Relaxed structures from a DFT study of these cases:
- Mo in place of one Rh atom in the top plane of the Rh(100) surface
- Mo in place of one Rh atom 1.8 Å below the Rh(100) surface
- Mo in place of one Rh atom 3.7 Å below the Rh(100) surface

They can include metastable forms, forms that only their symmetry keeps from distorting, and reference structures, such as a clean host or a free molecule. Many lattices were held, and may come from another functional. Learned potentials proposed many of the starting structures, and made any amorphous part.

A slab (1 Mo and 47 Rh atoms), relaxed in rev-vdW-DF2 with the first 16 atoms held:
48
Lattice="7.6136 0 0 0 7.6136 0 0 0 23" pbc="T T F"
Rh 1.903 0 5.5
Rh 5.71 0 5.5
Rh 0 1.903 5.5
Rh 3.807 1.903 5.5
Rh 1.903 3.807 5.5
Rh 5.71 3.807 5.5
Rh 0 5.71 5.5
Rh 3.807 5.71 5.5
Rh 0 0 7.403
Rh 3.807 0 7.403
Rh 1.903 1.903 7.403
Rh 5.71 1.903 7.403
Rh 0 3.807 7.403
Rh 3.807 3.807 7.403
Rh 1.903 5.71 7.403
Rh 5.71 5.71 7.403
Rh 1.903 0 9.298
Rh 5.71 0.004 9.296
Rh 3.811 1.903 9.296
Rh 7.61 1.903 9.296
Rh 1.903 3.807 9.298
Rh 5.71 3.803 9.296
Rh 0 5.71 9.298
Rh 3.807 5.71 9.298
Rh 3.808 0.001 11.216
Rh 7.613 0.001 11.216
Rh 1.903 1.903 11.18
Rh 5.71 1.904 11.231
Rh 3.808 3.806 11.216
Rh 7.613 3.806 11.216
Rh 1.903 5.71 11.21
Rh 5.71 5.71 11.18
Rh 0.003 1.903 13.124
Rh 3.804 1.904 13.124
Rh 1.903 3.817 13.14
Rh 5.71 3.81 13.124
Rh 0.01 5.71 13.14
Rh 3.797 5.71 13.14
Rh 1.903 7.604 13.14
Rh 5.71 7.611 13.124
Mo 1.903 5.711 14.913
Rh 1.904 1.903 14.962
Rh 5.71 1.903 14.971
Rh 0.027 3.834 14.97
Rh 3.78 3.834 14.97
Rh 5.71 5.71 14.962
Rh 0.027 7.587 14.97
Rh 3.78 7.587 14.969

A slab (1 Mo and 47 Rh atoms), relaxed in rev-vdW-DF2 with the first 16 atoms held:
48
Lattice="7.6136 0 0 0 7.6136 0 0 0 23" pbc="T T F"
Rh 1.903 0 5.5
Rh 5.71 0 5.5
Rh 0 1.903 5.5
Rh 3.807 1.903 5.5
Rh 1.903 3.807 5.5
Rh 5.71 3.807 5.5
Rh 0 5.71 5.5
Rh 3.807 5.71 5.5
Rh 0 0 7.403
Rh 3.807 0 7.403
Rh 1.903 1.903 7.403
Rh 5.71 1.903 7.403
Rh 0 3.807 7.403
Rh 3.807 3.807 7.403
Rh 1.903 5.71 7.403
Rh 5.71 5.71 7.403
Rh 1.903 0.001 9.299
Rh 5.711 0.001 9.299
Rh 0 1.904 9.299
Rh 3.807 1.903 9.273
Rh 1.903 3.806 9.299
Rh 5.711 3.807 9.299
Rh 0 5.71 9.272
Rh 3.807 5.71 9.299
Rh 0 0.011 11.227
Rh 3.807 0.002 11.215
Rh 1.893 1.903 11.227
Rh 5.721 1.903 11.227
Rh 0 3.796 11.227
Rh 3.807 3.805 11.215
Rh 1.902 5.71 11.215
Rh 5.712 5.71 11.215
Rh 1.895 0.009 13.117
Rh 5.719 0.009 13.117
Rh 3.807 1.903 13.128
Rh 1.895 3.798 13.117
Rh 5.719 3.798 13.116
Rh 0 5.71 13.128
Rh 3.807 5.71 13.108
Mo 0 1.903 13.195
Rh 3.807 3.824 14.945
Rh 1.92 5.71 14.945
Rh 5.693 5.71 14.945
Rh 3.807 7.597 14.945
Rh 1.905 1.903 14.956
Rh 5.709 1.903 14.956
Rh 0 3.808 14.956
Rh 0 7.613 14.956

A slab (1 Mo and 47 Rh atoms), relaxed in rev-vdW-DF2 with the first 16 atoms held:
48
Lattice="7.6136 0 0 0 7.6136 0 0 0 23" pbc="T T F"
Rh 1.903 0 5.5
Rh 5.71 0 5.5
Rh 0 1.903 5.5
Rh 3.807 1.903 5.5
Rh 1.903 3.807 5.5
Rh 5.71 3.807 5.5
Rh 0 5.71 5.5
Rh 3.807 5.71 5.5
Rh 0 0 7.403
Rh 3.807 0 7.403
Rh 1.903 1.903 7.403
Rh 5.71 1.903 7.403
Rh 0 3.807 7.403
Rh 3.807 3.807 7.403
Rh 1.903 5.71 7.403
Rh 5.71 5.71 7.403
Rh 1.904 0 9.302
Rh 5.71 0 9.302
Rh 0 1.913 9.314
Rh 3.807 1.903 9.302
Rh 1.894 3.807 9.314
Rh 5.719 3.807 9.314
Rh 0 5.701 9.314
Rh 3.807 5.711 9.302
Rh 0 0 11.226
Rh 3.807 0 11.227
Rh 1.899 1.907 11.224
Rh 5.714 1.907 11.224
Mo 0 3.807 11.21
Rh 3.807 3.807 11.226
Rh 1.899 5.706 11.224
Rh 5.714 5.706 11.224
Rh 1.896 0 13.137
Rh 5.717 0 13.137
Rh 0 1.923 13.122
Rh 3.807 1.91 13.137
Rh 1.884 3.807 13.122
Rh 5.73 3.807 13.122
Rh 0 5.691 13.122
Rh 3.807 5.703 13.137
Rh 0 0 14.998
Rh 3.807 0 14.95
Rh 1.905 1.902 14.963
Rh 5.709 1.902 14.963
Rh 0 3.807 14.967
Rh 3.807 3.807 14.998
Rh 1.905 5.712 14.963
Rh 5.709 5.712 14.963
